Relaxed structures: P63/mmc WSe2(0001) on P42/m La2Pd2O5(100)

4 cells of WSe2(0001) on 1 of La2Pd2O5(100), with [1-100] along [001]; the film is strained by +1.2% and −1.8% in the plane and +0.5% along its normal. The learned potential PET-MAD placed the film on the substrate, for up to three pairs of terminations. DFT then relaxed up to 6 Å on each side of the interface, with the rest of the substrate held and the rest of the film rigid, and the same atoms of each slab alone.

The interface (16 La, 40 O, 16 Pd, 32 Se and 16 W atoms), relaxed in r2SCAN+rVV10:
120
Lattice="5.6108 0 0 0 6.6778 0 0 0 67.2" pbc="T T F"
O 4.082 0.408 7.685
La 5.45 1.923 8.39
O 1.417 3.99 8.909
O 4.24 3.913 8.96
La 2.979 5.958 9.216
Pd 2.761 2.702 9.676
O 1.38 1.311 10.205
Pd 0.048 4.626 10.243
O 4.141 1.349 10.332
O 1.47 5.348 11.513
O 4.185 5.35 11.476
Pd 5.609 2.057 11.554
Pd 2.825 3.996 12.167
La 2.797 0.708 12.461
O 1.382 2.719 12.886
O 4.261 2.724 12.905
La 0 4.918 13.509
O 1.403 0 14.222
O 4.208 0 14.222
La 0 1.76 14.935
O 1.36 3.973 15.56
O 4.251 3.973 15.56
La 2.805 5.965 15.982
Pd 2.805 2.705 16.286
O 1.445 1.339 16.927
O 4.165 1.339 16.927
Pd 0 4.614 16.927
Pd 0 2.064 18.195
O 1.445 5.339 18.195
O 4.165 5.339 18.195
Pd 2.805 3.973 18.835
La 2.805 0.713 19.14
O 1.36 2.705 19.561
O 4.251 2.705 19.561
La 0 4.918 20.186
O 1.403 0 20.9
O 4.208 0 20.9
La 0 1.76 21.613
O 1.36 3.973 22.238
O 4.251 3.973 22.238
La 2.805 5.965 22.659
Pd 2.805 2.705 22.964
O 1.445 1.339 23.604
O 4.165 1.339 23.604
Pd 0 4.614 23.605
Pd 0 2.064 24.872
O 1.445 5.339 24.873
O 4.165 5.339 24.873
Pd 2.805 3.973 25.513
La 2.805 0.713 25.818
O 1.36 2.705 26.239
O 4.251 2.705 26.239
La 0 4.918 26.864
O 1.403 0 27.577
O 4.208 0 27.577
La 0 1.76 28.29
O 1.347 3.961 28.901
O 4.234 3.966 28.918
La 2.814 5.97 29.343
Pd 2.79 2.693 29.642
O 1.437 1.33 30.311
O 4.139 1.324 30.28
Pd 0.003 4.621 30.263
Pd 5.567 2.059 31.541
O 1.473 5.336 31.474
O 4.24 5.372 31.629
Pd 2.849 3.986 32.137
La 2.644 0.741 32.546
O 1.374 2.759 32.834
O 4.195 2.68 32.883
La 0.156 4.708 33.448
O 1.441 6.379 34.065
Se 2.174 1.317 36.358
Se 4.958 2.965 36.372
Se 2.178 4.622 36.371
Se 4.95 6.319 36.367
W 0.297 1.302 38.024
W 0.285 4.641 38.031
W 3.071 6.316 38.033
W 3.083 2.965 38.057
Se 2.158 1.296 39.716
Se 4.982 2.969 39.703
Se 2.158 4.645 39.71
Se 4.967 6.313 39.69
Se 4.11 1.302 43.061
Se 1.304 2.971 43.061
Se 4.11 4.641 43.061
Se 1.304 6.31 43.061
W 0.38 1.303 44.731
W 3.186 2.972 44.731
W 0.38 4.641 44.731
W 3.186 6.311 44.731
Se 4.11 1.303 46.401
Se 1.305 2.972 46.401
Se 4.11 4.642 46.401
Se 1.305 6.311 46.401
Se 0.373 1.301 49.64
Se 3.178 2.971 49.64
Se 0.373 4.64 49.64
Se 3.178 6.31 49.64
W 4.103 1.301 51.31
W 1.297 2.97 51.31
W 4.103 4.64 51.31
W 1.297 6.309 51.31
Se 0.372 1.301 52.98
Se 3.177 2.97 52.98
Se 0.372 4.64 52.98
Se 3.177 6.309 52.98
Se 4.095 1.302 56.298
Se 1.29 2.971 56.298
Se 4.095 4.641 56.298
Se 1.29 6.31 56.298
W 0.368 1.303 57.962
W 3.173 2.973 57.962
W 0.368 4.642 57.962
W 3.173 6.312 57.962
Se 4.095 1.303 59.629
Se 1.29 2.973 59.629
Se 4.095 4.642 59.629
Se 1.29 6.312 59.629

The strained slab of P63/mmc WSe2(0001) alone (32 Se and 16 W atoms), relaxed in r2SCAN+rVV10:
48
Lattice="5.6108 0 0 0 6.6778 0 0 0 38.4" pbc="T T F"
Se 2.175 1.291 7.592
Se 4.981 2.96 7.592
Se 2.175 4.63 7.592
Se 4.981 6.299 7.592
W 0.294 1.291 9.26
W 3.099 2.96 9.26
W 0.294 4.63 9.26
W 3.099 6.299 9.26
Se 2.176 1.291 10.927
Se 4.981 2.96 10.927
Se 2.176 4.63 10.927
Se 4.981 6.299 10.927
Se 4.061 1.288 14.187
Se 1.256 2.957 14.187
Se 4.061 4.627 14.187
Se 1.256 6.296 14.187
W 0.331 1.288 15.857
W 3.137 2.958 15.857
W 0.331 4.627 15.857
W 3.137 6.297 15.857
Se 4.062 1.289 17.527
Se 1.256 2.958 17.527
Se 4.062 4.628 17.527
Se 1.256 6.297 17.527
Se 0.324 1.287 20.767
Se 3.13 2.957 20.767
Se 0.324 4.626 20.767
Se 3.13 6.296 20.767
W 4.054 1.287 22.436
W 1.249 2.956 22.436
W 4.054 4.626 22.436
W 1.249 6.295 22.436
Se 0.323 1.286 24.106
Se 3.128 2.956 24.106
Se 0.323 4.625 24.106
Se 3.128 6.295 24.106
Se 4.047 1.288 27.424
Se 1.241 2.957 27.424
Se 4.047 4.627 27.424
Se 1.241 6.296 27.424
W 0.319 1.289 29.088
W 3.125 2.959 29.088
W 0.319 4.628 29.088
W 3.125 6.298 29.088
Se 4.046 1.289 30.756
Se 1.241 2.958 30.756
Se 4.046 4.628 30.756
Se 1.241 6.297 30.756
